Relaxed structures from a DFT study of a Si vacancy near the interface of SiO2 on Si(110)

They can include metastable forms and reference structures, such as a clean host or a free molecule. Learned potentials proposed many of the starting structures, and made any amorphous part.

A periodic cell (H6O73Si151, charge -1, net moment 1 μB), relaxed in HSE06:
230
Lattice="10.8886 0 0 0 11.5491 0 -0.1241 0.8352 31.0585" pbc="T T T"
Si 1.516 4.115 0.555
Si 1.499 0.336 0.66
Si 7.918 2.191 0.67
Si 2.859 6.07 0.71
Si 7.95 6.112 0.66
Si 1.431 7.922 0.715
Si 2.901 2.223 0.805
Si 2.719 9.891 0.766
Si 8.046 9.959 0.836
Si 6.611 0.246 0.881
Si 6.663 4.165 0.883
Si 6.672 8.062 0.888
Si 0.001 0.335 2.531
Si 9.494 2.239 2.463
Si 0.017 4.157 2.453
Si 9.503 6.079 2.477
Si 10.868 7.996 2.583
Si 9.527 9.947 2.645
Si 4.056 6.079 2.731
Si 5.33 0.288 2.808
Si 4.041 2.248 2.826
Si 5.39 4.161 2.816
Si 5.37 8.03 2.81
Si 3.98 9.92 2.752
Si 1.274 0.329 4.549
Si 8.171 2.243 4.469
Si 1.265 4.18 4.499
Si 8.174 6.092 4.488
Si 6.807 0.316 4.611
Si 2.614 2.256 4.648
Si 6.823 4.17 4.628
Si 2.634 6.095 4.585
Si 1.275 8.012 4.567
Si 6.814 8.02 4.635
Si 2.615 9.944 4.632
Si 8.173 9.946 4.589
Si 9.48 2.252 6.428
Si 5.405 0.329 6.507
Si 10.836 0.332 6.501
Si 4.041 2.258 6.516
Si 5.406 4.186 6.506
Si 10.826 4.188 6.451
Si 4.04 6.107 6.482
Si 9.465 6.115 6.467
Si 5.408 8.034 6.529
Si 10.839 8.023 6.512
Si 4.032 9.956 6.522
Si 9.489 9.952 6.532
Si 8.086 2.27 8.329
Si 1.326 0.34 8.428
Si 6.742 0.33 8.433
Si 2.69 2.259 8.43
Si 1.333 4.19 8.366
Si 6.742 4.194 8.423
Si 2.705 6.111 8.416
Si 8.086 6.134 8.399
Si 1.336 8.031 8.426
Si 8.118 9.965 8.449
Si 6.719 8.071 8.481
Si 2.684 9.967 8.463
Si 9.468 2.272 10.211
Si 10.831 0.371 10.345
Si -0.039 4.194 10.275
Si 4.08 6.13 10.339
Si 9.493 6.122 10.289
Si -0.026 8.045 10.349
Si 5.396 0.324 10.369
Si 4.031 2.247 10.359
Si 5.41 4.17 10.359
Si 5.366 8.102 10.433
Si 9.502 9.97 10.36
Si 3.926 10.029 10.473
Si 8.199 2.205 12.174
Si 2.625 2.272 12.249
Si 6.822 4.136 12.241
Si 1.363 4.253 12.177
Si 8.139 6.092 12.211
Si 2.718 6.164 12.236
Si 6.825 11.83 12.243
Si 1.32 8.074 12.299
Si 6.816 8.056 12.309
Si 8.246 9.948 12.349
Si 2.472 10.131 12.43
Si 0.958 0.597 12.486
Si 9.907 1.944 13.794
Si 4.058 2.178 14.113
Si -0.001 4.085 14.062
Si 5.436 4.087 14.135
Si 9.521 6.038 14.104
Si 4.122 6.071 14.127
Si 5.433 11.829 14.137
Si -0.03 7.975 14.216
Si 5.407 8.022 14.204
Si 4.004 9.939 14.242
Si 9.675 10.01 14.28
Si 8.481 2.006 15.796
Si 6.96 3.934 15.918
Si 1.499 4.038 15.882
Si 8.083 5.991 15.942
Si 1.179 11.712 15.925
Si 2.703 2.024 16.007
Si 2.742 6.004 16.007
Si 8.12 9.827 16.034
Si 6.872 11.8 16.001
Si 1.338 7.913 16.143
Si 6.711 7.938 16.176
Si 2.647 9.887 16.189
Si 9.729 2.243 17.818
Si 0.209 4.142 17.772
Si 9.525 5.879 17.753
Si 4.148 2.105 17.899
Si 5.575 3.974 17.857
Si 4.127 5.86 17.888
Si 9.435 9.928 17.948
Si 5.518 11.745 17.937
Si 10.686 7.913 17.964
Si 0.023 11.747 17.973
Si 5.281 7.875 18.133
Si 4.015 9.94 18.13
O 8.634 2.68 18.985
H 3.317 2.168 19.137
O 8.632 5.429 19.078
O 1.023 4.291 19.217
O 6.422 4.015 19.287
O 3.271 5.664 19.282
O 6.456 11.648 19.293
O 8.581 10.051 19.366
O 0.911 11.565 19.358
O 3.21 10.295 19.547
Si 8.004 4.035 19.61
O 6.072 7.619 19.58
Si 1.98 5.225 20.128
Si 0.368 7.86 20.219
Si 7.449 10.799 20.23
Si 1.812 10.628 20.314
O 1.208 6.536 20.657
O 1.131 9.214 20.679
H 9.979 7.828 20.954
Si 6.105 8.143 21.095
O 6.674 9.654 21.077
O 8.334 4.001 21.178
O 8.073 11.847 21.296
O 2.445 4.412 21.437
O 1.924 11.4 21.729
O 4.632 8.191 21.786
O 6.963 7.159 22.078
O 4.911 3.898 22.321
O 3.059 2.03 22.381
Si 3.319 3.616 22.5
Si 8.713 4.524 22.637
O 9.162 6.087 22.732
Si 7.679 0.772 22.784
O 6.571 1.937 22.799
Si 2.038 0.913 22.933
O 9.932 3.661 23.227
Si 8.096 7.198 23.247
Si 6.054 3.359 23.341
O 0.665 1.625 23.423
Si 4.455 8.299 23.387
O 8.424 8.789 23.431
O 7.337 4.331 23.491
O 8.992 1.229 23.582
O 7.015 11.089 23.557
O 3.23 9.258 23.766
Si 10.176 2.243 23.965
O 2.922 4.008 24.033
O 4.094 6.838 24.004
O 5.835 8.852 24.042
Si 7.243 9.641 24.182
O 2.636 11.731 24.253
H 0.434 9.088 24.469
O 0.796 9.956 24.644
O 5.337 3.264 24.803
O 7.848 6.777 24.815
Si 2.386 10.215 24.757
Si 3.884 3.77 25.319
Si 3.59 6.674 25.536
O 10.095 2.508 25.574
O 1.991 6.953 25.654
O 7.62 9.869 25.737
O 10.279 7.131 25.939
O 3.973 5.201 26.079
Si 8.803 6.447 26.081
O 9.066 4.856 26.151
H 6.7 12.21 26.225
O 3.264 2.657 26.298
O 2.886 9.997 26.288
O 4.361 7.803 26.383
Si 0.796 7.029 26.738
Si 6.8 10.848 26.749
Si 9.464 3.414 26.758
O 5.339 10.229 26.947
Si 4.09 9.247 27.061
O 8.11 7.021 27.424
O 8.137 2.792 27.458
O 1.391 1.291 27.614
Si 2.664 2.272 27.734
O 0.881 5.751 27.692
O 0.996 8.29 27.713
O 10.498 3.568 27.997
O 7.507 10.868 28.199
O 9.884 12.02 28.389
O 2.191 3.626 28.489
O 3.762 1.498 28.636
Si 0.808 4.45 28.615
O 3.873 8.896 28.628
O 9.69 9.425 28.551
O 7.382 4.959 28.739
Si 7.456 3.364 28.813
Si 7.409 6.556 28.799
Si 0.559 12.111 28.788
O 5.933 2.859 28.899
O 5.9 7.139 28.89
Si 0.364 9.175 28.887
O 1.125 10.603 28.947
Si 8.932 10.81 28.906
Si 4.8 2.077 29.728
Si 4.756 8.001 29.653
O 8.298 2.937 30.139
O 8.278 7 30.106
O 0.69 1.319 30.213
O 0.577 4.852 30.164
O 0.488 8.517 30.352
O 3.748 7.023 30.458
O 8.795 10.907 30.504
O 5.516 0.92 30.594
O 3.983 3.048 30.727
O 5.51 9.004 30.665
H 3.539 10.726 30.685
H 5.581 5.05 30.809

A periodic cell (H6O73Si151, charge -3, net moment 1 μB), relaxed in HSE06:
230
Lattice="10.8886 0 0 0 11.5491 0 -0.1241 0.8352 31.0585" pbc="T T T"
Si 1.508 4.099 0.574
Si 1.49 0.321 0.685
Si 7.913 2.171 0.694
Si 2.853 6.056 0.719
Si 7.939 6.095 0.677
Si 1.422 7.906 0.718
Si 2.893 2.206 0.833
Si 2.71 9.875 0.792
Si 8.04 9.94 0.844
Si 6.6 0.226 0.889
Si 6.654 4.144 0.904
Si 6.658 8.046 0.896
Si 9.483 2.207 2.492
Si 0.007 4.126 2.472
Si 9.489 6.049 2.495
Si -0.005 0.306 2.553
Si 10.857 7.967 2.588
Si 4.047 6.05 2.742
Si 9.517 9.919 2.654
Si 5.324 0.259 2.821
Si 5.384 4.132 2.84
Si 5.361 8.004 2.821
Si 3.968 9.894 2.778
Si 4.032 2.219 2.854
Si 8.165 2.204 4.507
Si 1.254 4.136 4.522
Si 8.162 6.052 4.514
Si 1.254 0.294 4.588
Si 6.794 0.28 4.632
Si 2.623 6.055 4.599
Si 1.264 7.976 4.58
Si 8.163 9.911 4.6
Si 2.607 2.214 4.681
Si 6.81 4.128 4.66
Si 6.802 7.984 4.652
Si 2.603 9.912 4.66
Si 5.393 0.286 6.534
Si 9.471 2.197 6.474
Si 5.394 4.129 6.545
Si 10.818 4.134 6.479
Si 4.028 6.055 6.5
Si 9.462 6.062 6.489
Si 5.389 7.987 6.545
Si 10.824 7.982 6.526
Si 9.477 9.916 6.541
Si 10.841 0.285 6.568
Si 4.015 2.206 6.571
Si 4.013 9.916 6.559
Si 8.101 2.206 8.399
Si 1.318 4.125 8.4
Si 2.675 6.056 8.425
Si 8.08 6.062 8.419
Si 1.327 7.99 8.437
Si 6.729 0.282 8.465
Si 2.659 2.183 8.496
Si 6.73 4.12 8.468
Si 6.723 8.001 8.482
Si 2.663 9.935 8.503
Si 8.103 9.91 8.45
Si 1.258 0.284 8.56
Si 9.507 2.161 10.282
Si 10.841 4.117 10.319
Si 4.055 6.062 10.339
Si 9.507 6.065 10.3
Si 9.513 9.95 10.33
Si 5.355 0.283 10.388
Si 5.348 4.092 10.38
Si -0.036 8.004 10.36
Si 5.348 8.031 10.41
Si 3.935 2.171 10.478
Si 3.932 9.952 10.5
Si 0.019 0.288 10.613
Si 8.167 2.201 12.205
Si 1.371 4.111 12.216
Si 6.798 4.119 12.231
Si 2.686 6.061 12.232
Si 8.136 6.059 12.209
Si 6.812 11.81 12.239
Si 1.367 8.011 12.275
Si 6.793 8.001 12.276
Si 8.186 9.89 12.259
Si 2.459 2.012 12.362
Si 2.475 10.092 12.423
Si 0.658 11.837 13.22
Si 9.767 2.012 13.926
Si 9.725 10.08 14.039
Si 4.065 2.191 14.083
Si -0.038 4.1 14.085
Si 5.425 4.101 14.128
Si 4.116 6.072 14.113
Si 9.532 6.063 14.105
Si 5.424 11.829 14.137
Si -0.041 8.006 14.153
Si 5.429 8.007 14.197
Si 4.04 9.904 14.199
Si 1.327 11.839 15.774
Si 8.371 2.135 15.854
Si 1.512 4.08 15.878
Si 8.092 6.04 15.945
Si 8.201 9.92 15.899
Si 2.8 2.117 16.035
Si 6.892 4.029 15.957
Si 2.738 6.057 15.996
Si 6.87 11.842 15.995
Si 1.343 7.98 16.087
Si 6.78 8.014 16.139
Si 2.691 9.933 16.149
Si 9.548 5.925 17.738
Si 9.723 2.306 17.798
Si 0.23 4.191 17.764
Si 9.476 9.998 17.839
Si 0.066 11.814 17.816
Si 4.186 2.165 17.944
Si 5.558 4.061 17.904
Si 4.118 5.942 17.888
Si 10.698 7.97 17.91
Si 5.525 11.782 17.932
Si 5.332 7.933 18.087
Si 4.033 9.973 18.109
O 8.692 2.72 19.046
O 8.69 5.478 19.098
H 3.353 2.19 19.186
O 1.038 4.353 19.226
O 0.962 11.609 19.217
O 6.461 4.092 19.308
O 3.242 5.827 19.291
O 8.621 10.152 19.27
O 6.445 11.687 19.315
O 3.214 10.288 19.546
Si 8.044 4.088 19.613
O 6.119 7.646 19.551
Si 1.967 5.324 20.119
Si 0.333 7.929 20.169
Si 1.796 10.678 20.23
Si 7.495 10.839 20.178
O 1.159 6.61 20.671
O 1.066 9.299 20.661
H 9.936 7.9 20.9
O 6.775 9.666 21.049
Si 6.169 8.171 21.056
O 8.343 4.059 21.195
O 8.119 11.868 21.277
O 2.465 4.516 21.435
O 1.87 11.474 21.655
O 4.699 8.23 21.764
O 7.01 7.191 22.069
O 3.033 2.094 22.335
O 4.921 3.929 22.311
Si 3.32 3.675 22.471
Si 7.694 0.794 22.75
Si 8.723 4.559 22.65
O 6.587 1.963 22.763
O 9.193 6.113 22.77
Si 2.028 0.958 22.873
O 9.937 3.686 23.244
Si 6.065 3.378 23.32
Si 8.124 7.233 23.251
O 0.66 1.641 23.426
Si 4.499 8.324 23.358
O 8.461 8.825 23.438
O 7.343 4.351 23.503
O 7.021 11.114 23.528
O 8.993 1.246 23.58
O 3.285 9.305 23.721
H 0.432 9.588 23.9
Si 10.172 2.264 23.968
O 2.931 4.034 24.018
O 4.107 6.87 23.976
O 5.869 8.867 24.046
Si 7.267 9.676 24.169
O 2.643 11.746 24.173
O 0.862 9.825 24.721
Si 2.428 10.237 24.719
O 5.339 3.252 24.778
O 7.846 6.814 24.818
Si 3.896 3.781 25.298
Si 3.598 6.684 25.505
O 10.087 2.517 25.579
O 1.998 6.921 25.636
O 7.646 9.923 25.721
O 4.015 5.217 26.044
O 10.271 7.111 25.951
O 9.023 4.855 26.144
Si 8.79 6.453 26.086
H 6.68 12.233 26.24
O 3.265 2.678 26.283
O 2.926 10.05 26.253
O 4.351 7.823 26.356
Si 0.803 7.048 26.715
Si 9.454 3.427 26.762
Si 6.813 10.869 26.751
Si 4.098 9.261 27.049
O 5.368 10.218 26.952
O 8.092 7.024 27.428
O 8.143 2.787 27.477
O 1.393 1.315 27.61
Si 2.668 2.295 27.725
O 0.892 5.795 27.711
O 1.018 8.324 27.669
O 10.504 3.606 27.982
O 7.529 10.884 28.193
O 9.898 12.029 28.402
O 2.198 3.655 28.466
O 9.713 9.435 28.54
O 3.769 1.517 28.619
Si 0.815 4.48 28.615
O 3.873 8.898 28.611
O 7.384 4.954 28.736
Si 7.457 3.36 28.834
Si 7.394 6.551 28.806
Si 0.577 12.123 28.792
O 5.931 2.862 28.913
O 5.879 7.123 28.879
Si 0.39 9.184 28.866
O 1.148 10.614 28.923
Si 8.949 10.812 28.913
Si 4.743 7.995 29.649
Si 4.794 2.076 29.738
O 8.256 6.997 30.112
O 0.715 1.32 30.215
O 8.298 2.932 30.155
O 0.583 4.846 30.167
O 0.519 8.514 30.322
O 3.725 7.024 30.446
O 8.793 10.889 30.506
O 5.509 0.91 30.588
O 3.962 3.033 30.732
O 5.51 8.99 30.654
H 3.524 10.712 30.704
H 5.579 5.026 30.822

A periodic cell (H6O73Si151, charge -3, net moment 1 μB), relaxed in HSE06:
230
Lattice="10.8886 0 0 0 11.5491 0 -0.1241 0.8352 31.0585" pbc="T T T"
Si 1.509 4.104 0.567
Si 1.496 0.326 0.674
Si 7.918 2.176 0.687
Si 2.855 6.058 0.72
Si 7.947 6.099 0.671
Si 1.426 7.91 0.714
Si 2.897 2.213 0.822
Si 2.716 9.879 0.779
Si 8.044 9.946 0.841
Si 6.604 0.232 0.884
Si 6.661 4.15 0.896
Si 6.667 8.049 0.895
Si -0.001 0.314 2.539
Si 9.488 2.216 2.483
Si 0.013 4.134 2.466
Si 9.498 6.057 2.488
Si 10.864 7.975 2.584
Si 4.051 6.057 2.74
Si 9.522 9.927 2.651
Si 5.329 0.267 2.815
Si 4.04 2.228 2.84
Si 5.39 4.141 2.83
Si 5.367 8.009 2.816
Si 3.976 9.899 2.764
Si 8.169 2.215 4.495
Si 1.262 4.148 4.513
Si 8.171 6.063 4.503
Si 1.267 0.303 4.563
Si 6.801 0.289 4.624
Si 6.818 4.141 4.647
Si 2.631 6.066 4.597
Si 1.272 7.986 4.573
Si 6.81 7.992 4.644
Si 2.613 9.918 4.644
Si 8.168 9.92 4.597
Si 2.615 2.227 4.665
Si 5.403 0.297 6.526
Si 10.84 0.297 6.523
Si 4.031 2.223 6.546
Si 9.475 2.214 6.461
Si 5.405 4.147 6.533
Si 10.824 4.148 6.467
Si 4.035 6.07 6.498
Si 9.471 6.076 6.478
Si 5.404 7.998 6.539
Si 10.835 7.992 6.519
Si 4.028 9.923 6.537
Si 9.483 9.922 6.539
Si 8.102 2.226 8.383
Si 1.318 4.144 8.39
Si 2.683 6.068 8.424
Si 8.096 6.085 8.409
Si 1.329 7.998 8.434
Si 1.304 0.297 8.469
Si 6.742 0.295 8.454
Si 2.678 2.215 8.464
Si 6.745 4.149 8.453
Si 6.732 8.015 8.48
Si 2.681 9.933 8.477
Si 8.115 9.925 8.455
Si 9.482 2.21 10.282
Si 10.842 4.145 10.311
Si 4.05 6.076 10.345
Si 9.495 6.083 10.31
Si -0.021 0.315 10.433
Si 5.385 0.291 10.382
Si 4.008 2.207 10.406
Si 5.391 4.129 10.379
Si -0.036 8.016 10.359
Si 5.36 8.03 10.409
Si 9.492 9.943 10.366
Si 3.961 9.959 10.464
Si 1.345 4.169 12.225
Si 2.68 6.106 12.246
Si 8.132 6.063 12.233
Si 6.82 11.81 12.248
Si 2.578 2.16 12.287
Si 8.208 2.179 12.254
Si 6.819 4.103 12.251
Si 1.323 8.042 12.302
Si 6.784 8.01 12.286
Si 8.19 9.889 12.325
Si 2.517 10.079 12.385
Si 0.938 0.432 12.642
Si 9.876 1.85 13.928
Si 4.051 2.184 14.13
Si 10.83 4.038 14.097
Si 5.419 4.097 14.138
Si 4.108 6.077 14.126
Si 9.545 6.05 14.116
Si 9.693 10.156 14.135
Si 5.424 11.833 14.144
Si 5.401 8.024 14.203
Si 10.794 8.049 14.184
Si 4.005 9.937 14.232
Si 8.399 2.088 15.833
Si 1.188 11.864 15.844
Si 1.502 4.074 15.88
Si 8.079 6.029 15.943
Si 8.159 9.878 15.938
Si 6.911 3.997 15.952
Si 2.712 6.062 15.998
Si 6.86 11.824 16.013
Si 2.746 2.084 16.067
Si 1.324 7.993 16.092
Si 6.738 7.994 16.161
Si 2.615 9.985 16.163
Si 9.539 5.925 17.74
Si 9.705 2.281 17.811
Si 0.204 4.171 17.759
Si 4.179 2.172 17.943
Si 5.557 4.058 17.894
Si 4.097 5.93 17.886
Si 10.69 7.97 17.924
Si 9.459 9.998 17.868
Si 0.066 11.811 17.915
Si 5.5 11.78 17.943
Si 5.284 7.93 18.1
Si 3.989 9.98 18.106
O 8.651 2.73 19.029
O 8.681 5.488 19.104
H 3.347 2.21 19.186
O 1.011 4.324 19.224
O 6.442 4.121 19.31
O 3.226 5.779 19.289
O 8.595 10.116 19.3
O 6.429 11.673 19.32
O 0.869 11.601 19.372
O 3.166 10.293 19.542
Si 8.025 4.1 19.61
O 6.084 7.652 19.561
Si 1.948 5.286 20.116
Si 0.329 7.9 20.185
Si 7.473 10.827 20.19
Si 1.773 10.648 20.294
O 1.145 6.571 20.676
O 1.077 9.248 20.717
H 9.925 7.87 20.905
Si 6.142 8.172 21.066
O 6.744 9.668 21.074
O 8.333 4.056 21.192
O 8.102 11.862 21.283
O 2.447 4.475 21.432
O 1.9 11.412 21.734
O 4.674 8.232 21.78
O 6.988 7.189 22.075
O 4.912 3.921 22.313
O 3.04 2.069 22.361
Si 3.313 3.656 22.474
Si 8.715 4.556 22.645
Si 7.686 0.791 22.755
O 6.579 1.958 22.773
O 9.18 6.112 22.768
Si 2.034 0.941 22.912
O 9.931 3.684 23.24
Si 8.11 7.23 23.249
Si 6.059 3.376 23.322
O 0.66 1.638 23.433
Si 4.489 8.329 23.373
O 8.451 8.82 23.441
O 7.338 4.348 23.502
O 7.019 11.116 23.546
O 8.99 1.245 23.579
O 3.283 9.312 23.753
H 0.442 9.57 23.913
Si 10.17 2.263 23.964
O 2.925 4.03 24.02
O 4.102 6.872 23.989
O 5.862 8.867 24.057
Si 7.261 9.672 24.175
O 2.634 11.755 24.236
O 0.857 9.816 24.74
O 5.337 3.257 24.783
O 7.837 6.81 24.818
Si 2.42 10.237 24.752
Si 3.891 3.781 25.298
Si 3.592 6.683 25.514
O 10.086 2.518 25.577
O 1.993 6.925 25.64
O 7.64 9.914 25.73
O 10.265 7.114 25.949
O 9.023 4.856 26.147
O 4.004 5.214 26.052
Si 8.785 6.454 26.081
H 6.667 12.226 26.242
O 3.264 2.677 26.286
O 2.912 10.042 26.287
O 4.345 7.815 26.374
Si 0.796 7.048 26.714
Si 9.453 3.427 26.758
Si 6.805 10.863 26.754
O 5.363 10.21 26.967
Si 4.092 9.254 27.065
O 8.091 7.024 27.427
O 8.141 2.786 27.472
O 1.393 1.311 27.609
Si 2.666 2.293 27.724
O 0.885 5.79 27.705
O 1.01 8.317 27.677
O 10.499 3.6 27.983
O 7.524 10.889 28.197
O 9.896 12.029 28.397
O 2.193 3.651 28.469
O 9.705 9.436 28.543
O 3.766 1.516 28.622
Si 0.81 4.477 28.611
O 3.868 8.892 28.628
O 7.388 4.954 28.739
Si 7.459 3.36 28.828
Si 7.399 6.552 28.804
Si 0.574 12.121 28.788
O 5.933 2.863 28.908
O 5.884 7.122 28.886
Si 0.382 9.183 28.869
O 1.141 10.613 28.928
Si 8.945 10.816 28.911
Si 4.796 2.079 29.732
Si 4.748 7.991 29.656
O 8.3 2.93 30.15
O 8.265 6.999 30.108
O 0.71 1.321 30.211
O 0.58 4.85 30.164
O 0.512 8.516 30.327
O 3.736 7.016 30.456
O 8.798 10.897 30.506
O 5.511 0.915 30.588
O 3.969 3.042 30.726
O 5.514 8.991 30.658
H 3.528 10.716 30.69
H 5.586 5.032 30.815

A periodic cell (H6O73Si151, charge -4), relaxed in HSE06:
230
Lattice="10.8886 0 0 0 11.5491 0 -0.1241 0.8352 31.0585" pbc="T T T"
Si 1.516 4.102 0.57
Si 1.501 0.323 0.673
Si 7.928 2.172 0.687
Si 2.864 6.054 0.723
Si 7.958 6.096 0.674
Si 1.438 7.908 0.716
Si 2.903 2.208 0.823
Si 2.725 9.878 0.782
Si 8.056 9.942 0.844
Si 6.616 0.229 0.88
Si 6.674 4.147 0.898
Si 6.677 8.046 0.898
Si 0.011 0.311 2.531
Si 9.495 2.208 2.484
Si 0.022 4.126 2.464
Si 9.509 6.05 2.49
Si 10.876 7.969 2.585
Si 9.536 9.922 2.649
Si 4.064 6.048 2.74
Si 5.344 0.26 2.81
Si 4.054 2.22 2.835
Si 5.405 4.135 2.832
Si 5.377 8.002 2.817
Si 3.989 9.894 2.763
Si 8.186 2.205 4.5
Si 1.276 4.136 4.51
Si 8.184 6.052 4.506
Si 1.277 0.298 4.551
Si 6.815 0.281 4.621
Si 2.643 6.055 4.598
Si 1.289 7.979 4.575
Si 6.824 7.983 4.644
Si 2.622 9.914 4.641
Si 8.18 9.911 4.598
Si 2.63 2.217 4.658
Si 6.834 4.131 4.652
Si 5.417 0.285 6.526
Si 10.857 0.28 6.516
Si 4.041 2.21 6.546
Si 9.492 2.2 6.47
Si 5.42 4.132 6.537
Si 10.844 4.133 6.466
Si 4.047 6.056 6.5
Si 9.493 6.063 6.475
Si 5.416 7.985 6.536
Si 10.848 7.983 6.517
Si 4.04 9.912 6.533
Si 9.493 9.911 6.538
Si 8.125 2.207 8.403
Si 1.33 4.129 8.396
Si 2.691 6.055 8.424
Si 8.116 6.063 8.4
Si 1.34 7.987 8.432
Si 1.31 0.28 8.465
Si 6.757 0.282 8.455
Si 2.688 2.198 8.466
Si 6.765 4.131 8.456
Si 6.757 7.99 8.468
Si 2.695 9.92 8.473
Si 8.127 9.909 8.455
Si 9.496 2.189 10.314
Si -0.039 4.126 10.32
Si 4.054 6.06 10.349
Si 9.503 6.066 10.312
Si 0.005 0.295 10.433
Si 5.398 0.28 10.381
Si 4.024 2.199 10.405
Si 5.402 4.12 10.377
Si -0.03 8.002 10.359
Si 5.39 8.001 10.396
Si 4.005 9.925 10.442
Si 9.503 9.934 10.369
Si 1.335 4.134 12.243
Si 2.669 6.079 12.247
Si 8.139 6.053 12.239
Si 2.584 2.127 12.271
Si 8.223 2.174 12.292
Si 6.824 4.091 12.252
Si 1.33 8.028 12.3
Si 6.801 8.006 12.289
Si 8.203 9.893 12.333
Si 2.567 10.043 12.338
Si 6.828 11.81 12.251
Si 1 0.356 12.612
Si 9.86 1.779 13.997
Si 4.045 2.175 14.123
Si 10.793 4.002 14.108
Si 5.409 4.094 14.133
Si 4.102 6.072 14.124
Si 9.559 6.05 14.119
Si 9.714 10.21 14.141
Si 5.424 11.827 14.145
Si 5.403 8.017 14.201
Si 10.784 8.07 14.179
Si 4.01 9.927 14.22
Si 1.157 11.86 15.825
Si 8.355 2.129 15.85
Si 1.483 4.073 15.878
Si 8.074 6.039 15.94
Si 8.155 9.893 15.931
Si 6.876 4.023 15.968
Si 2.701 6.059 15.996
Si 6.849 11.838 16.022
Si 2.724 2.079 16.054
Si 1.317 7.994 16.085
Si 2.604 9.987 16.147
Si 6.738 8.005 16.159
Si 9.528 5.927 17.74
Si 9.677 2.287 17.815
Si 0.191 4.17 17.762
Si 4.156 2.174 17.936
Si 5.524 4.073 17.901
Si 4.074 5.945 17.892
Si 10.681 7.975 17.92
Si 9.447 10.004 17.863
Si 0.052 11.819 17.91
Si 5.481 11.783 17.941
Si 5.277 7.938 18.091
Si 3.975 9.982 18.095
O 8.652 2.733 19.063
O 8.665 5.493 19.106
H 3.32 2.21 19.178
O 0.997 4.329 19.235
O 6.425 4.121 19.312
O 3.19 5.826 19.295
O 8.582 10.119 19.3
O 6.407 11.675 19.327
O 0.846 11.61 19.38
O 3.141 10.285 19.533
Si 8.008 4.106 19.61
O 6.078 7.657 19.559
Si 1.924 5.304 20.12
Si 0.307 7.909 20.183
Si 7.46 10.831 20.184
Si 1.755 10.65 20.288
O 1.107 6.575 20.696
O 1.055 9.255 20.728
H 9.899 7.887 20.899
Si 6.139 8.177 21.06
O 6.739 9.673 21.081
O 8.298 4.077 21.199
O 8.092 11.866 21.28
O 2.444 4.493 21.433
O 1.899 11.416 21.731
O 4.672 8.235 21.78
O 6.984 7.194 22.076
O 4.909 3.93 22.315
O 3.034 2.08 22.356
Si 3.308 3.667 22.468
Si 8.706 4.563 22.646
Si 7.681 0.796 22.75
O 6.576 1.966 22.774
O 9.177 6.116 22.775
Si 2.032 0.947 22.904
O 9.925 3.685 23.228
Si 8.107 7.238 23.246
Si 6.056 3.383 23.322
O 0.657 1.641 23.43
Si 4.49 8.333 23.371
O 8.45 8.828 23.436
O 7.336 4.352 23.518
O 7.014 11.124 23.546
O 8.987 1.247 23.575
O 3.285 9.315 23.755
H 0.452 9.579 23.906
Si 10.166 2.267 23.956
O 2.922 4.037 24.017
O 4.104 6.875 23.987
O 5.862 8.872 24.058
Si 7.261 9.679 24.17
O 2.638 11.764 24.229
O 0.86 9.828 24.735
Si 2.425 10.246 24.749
O 5.332 3.259 24.782
O 7.836 6.821 24.818
Si 3.887 3.784 25.295
Si 3.59 6.686 25.511
O 10.084 2.525 25.568
O 1.99 6.924 25.631
O 7.647 9.919 25.724
O 10.266 7.118 25.946
O 4.002 5.217 26.05
O 9.025 4.862 26.141
Si 8.785 6.46 26.08
H 6.675 12.227 26.244
O 3.262 2.677 26.279
O 2.919 10.052 26.284
O 4.339 7.819 26.371
Si 0.797 7.048 26.712
Si 9.454 3.432 26.753
Si 6.813 10.863 26.753
O 5.37 10.209 26.958
Si 4.095 9.258 27.064
O 8.093 7.03 27.424
O 8.143 2.789 27.466
O 1.397 1.309 27.599
Si 2.669 2.292 27.72
O 0.887 5.789 27.7
O 1.019 8.318 27.67
O 10.503 3.603 27.975
O 7.533 10.881 28.193
O 9.902 12.025 28.391
O 2.196 3.652 28.458
O 9.716 9.432 28.537
O 3.773 1.516 28.612
Si 0.814 4.477 28.61
O 3.877 8.898 28.626
O 7.39 4.956 28.725
Si 7.462 3.362 28.826
Si 7.401 6.553 28.804
Si 0.581 12.12 28.783
O 5.935 2.864 28.898
O 5.885 7.123 28.877
Si 0.394 9.181 28.867
O 1.151 10.611 28.914
Si 8.955 10.81 28.91
Si 4.802 2.078 29.729
Si 4.754 7.993 29.657
O 8.306 2.933 30.142
O 8.268 6.999 30.103
O 0.725 1.323 30.2
O 0.588 4.849 30.16
O 0.528 8.514 30.322
O 3.741 7.017 30.45
O 8.805 10.889 30.501
O 5.52 0.914 30.579
O 3.97 3.041 30.716
O 5.528 8.989 30.654
H 3.532 10.714 30.687
H 5.598 5.03 30.815
